Relaxed structures: P63/mmc Ru(0001) on P63/mmc Sc2O2S(0001)

7 cells of Ru(0001) on 4 of Sc2O2S(0001), with [1-540] along [11-20]; the film is strained by −1.2% and −1.2% in the plane and +0.7% along its normal. The learned potential PET-MAD placed the film on the substrate, for up to three pairs of terminations. DFT then relaxed up to 6 Å on each side of the interface, with the rest of the substrate held and the rest of the film rigid, and the same atoms of each slab alone.

The interface (O24Ru42S12Sc24), relaxed in r2SCAN+rVV10:
102
Lattice="7.0548 0 0 -3.5274 6.1096 0 0 0 43.2" pbc="T T F"
O -0.003 2.038 6.64
O 3.525 2.038 6.64
O -1.766 5.092 6.64
O 1.761 5.092 6.64
Sc 1.759 1.018 7.217
Sc 5.287 1.018 7.217
Sc -0.004 4.072 7.217
Sc 3.523 4.072 7.217
S 1.76 3.054 9
S 5.287 3.054 9
S -0.004 6.109 9
S 3.523 6.109 9
Sc 1.76 1.016 10.789
Sc 5.288 1.016 10.789
Sc -0.003 4.071 10.789
Sc 3.524 4.071 10.789
O -0.004 2.036 11.304
O 3.523 2.036 11.304
O -1.768 5.091 11.304
O 1.76 5.091 11.304
O 1.764 1.018 12.935
O 5.291 1.018 12.935
O 0 4.073 12.935
O 3.527 4.073 12.935
Sc 0 2.036 13.458
Sc 3.527 2.036 13.458
Sc -1.764 5.091 13.458
Sc 1.764 5.091 13.458
S 0 0 15.251
S 3.527 0 15.251
S -1.764 3.055 15.251
S 1.764 3.055 15.251
Sc 0 2.036 17.043
Sc 3.527 2.036 17.043
Sc -1.764 5.091 17.043
Sc 1.764 5.091 17.043
O 1.764 1.018 17.567
O 5.291 1.018 17.567
O 0 4.073 17.567
O 3.527 4.073 17.567
O -0.001 2.046 19.191
O 3.528 2.039 19.196
O -1.758 5.091 19.191
O 1.758 5.09 19.19
Sc 1.761 1.021 19.707
Sc 5.292 1.019 19.708
Sc 0 4.077 19.714
Sc 3.528 4.079 19.708
S 0 0.01 21.456
S 3.527 0.003 21.518
S -1.765 3.071 21.521
S 1.761 3.071 21.516
Sc 1.738 1.068 23.248
Sc 5.277 1.003 23.259
Sc 3.562 4.087 23.262
Sc -0.002 4.097 23.372
O -0.073 1.989 23.787
O 1.887 5.096 23.79
O -1.818 5.226 23.811
O 3.514 2.023 23.925
Ru -0.479 1.661 25.908
Ru 2.438 5.091 25.913
Ru -2.011 5.907 25.916
Ru 3.991 0.751 26.001
Ru 1.998 2.494 26.028
Ru 4.551 3.352 26.041
Ru -0.022 4.23 26.089
Ru -0.019 0.155 28.002
Ru 2.494 1.023 28.061
Ru 5.03 1.899 28.062
Ru 0.501 2.772 28.067
Ru 3.004 3.656 28.063
Ru -1.543 4.511 28.083
Ru 0.989 5.414 28.07
Ru 4.008 0.745 30.203
Ru -0.521 1.606 30.186
Ru 2.001 2.484 30.205
Ru 4.511 3.355 30.207
Ru -0.018 4.231 30.209
Ru 2.502 5.109 30.191
Ru -2.043 5.981 30.184
Ru -0.021 0.157 32.358
Ru 2.498 1.03 32.358
Ru 5.018 1.902 32.358
Ru 0.482 2.775 32.358
Ru 3.002 3.648 32.358
Ru -1.533 4.521 32.358
Ru 0.986 5.394 32.358
Ru 4.01 0.74 34.519
Ru -0.525 1.613 34.519
Ru 1.994 2.486 34.519
Ru 4.514 3.358 34.519
Ru -0.021 4.231 34.519
Ru 2.498 5.104 34.519
Ru -2.037 5.977 34.519
Ru -0.02 0.157 36.585
Ru 2.5 1.03 36.585
Ru 5.02 1.903 36.585
Ru 0.484 2.776 36.585
Ru 3.004 3.649 36.585
Ru -1.531 4.521 36.585
Ru 0.988 5.394 36.585

The strained slab of P63/mmc Ru(0001) alone (Ru42), relaxed in r2SCAN+rVV10:
42
Lattice="7.0548 0 0 -3.5274 6.1096 0 0 0 24" pbc="T T F"
Ru 4.008 0.79 6.709
Ru -0.527 1.662 6.709
Ru 1.993 2.535 6.709
Ru 4.512 3.408 6.709
Ru -0.023 4.281 6.709
Ru 2.497 5.154 6.709
Ru -2.039 6.026 6.709
Ru -0.022 0.21 8.766
Ru 2.498 1.083 8.766
Ru 5.017 1.955 8.766
Ru 0.482 2.828 8.766
Ru 3.002 3.701 8.766
Ru -1.533 4.574 8.766
Ru 0.986 5.447 8.766
Ru 4.008 0.793 10.903
Ru -0.527 1.666 10.903
Ru 1.992 2.539 10.903
Ru 4.512 3.412 10.903
Ru -0.023 4.285 10.903
Ru 2.496 5.157 10.903
Ru -2.039 6.03 10.903
Ru -0.024 0.211 13.065
Ru 2.496 1.084 13.065
Ru 5.015 1.957 13.065
Ru 0.48 2.829 13.065
Ru 3 3.702 13.065
Ru -1.535 4.575 13.065
Ru 0.984 5.448 13.065
Ru 4.008 0.794 15.226
Ru -0.528 1.667 15.226
Ru 1.992 2.54 15.226
Ru 4.511 3.413 15.226
Ru -0.024 4.285 15.226
Ru 2.496 5.158 15.226
Ru -2.039 6.031 15.226
Ru -0.022 0.212 17.292
Ru 2.498 1.084 17.292
Ru 5.017 1.957 17.292
Ru 0.482 2.83 17.292
Ru 3.002 3.703 17.292
Ru -1.534 4.576 17.292
Ru 0.986 5.448 17.292
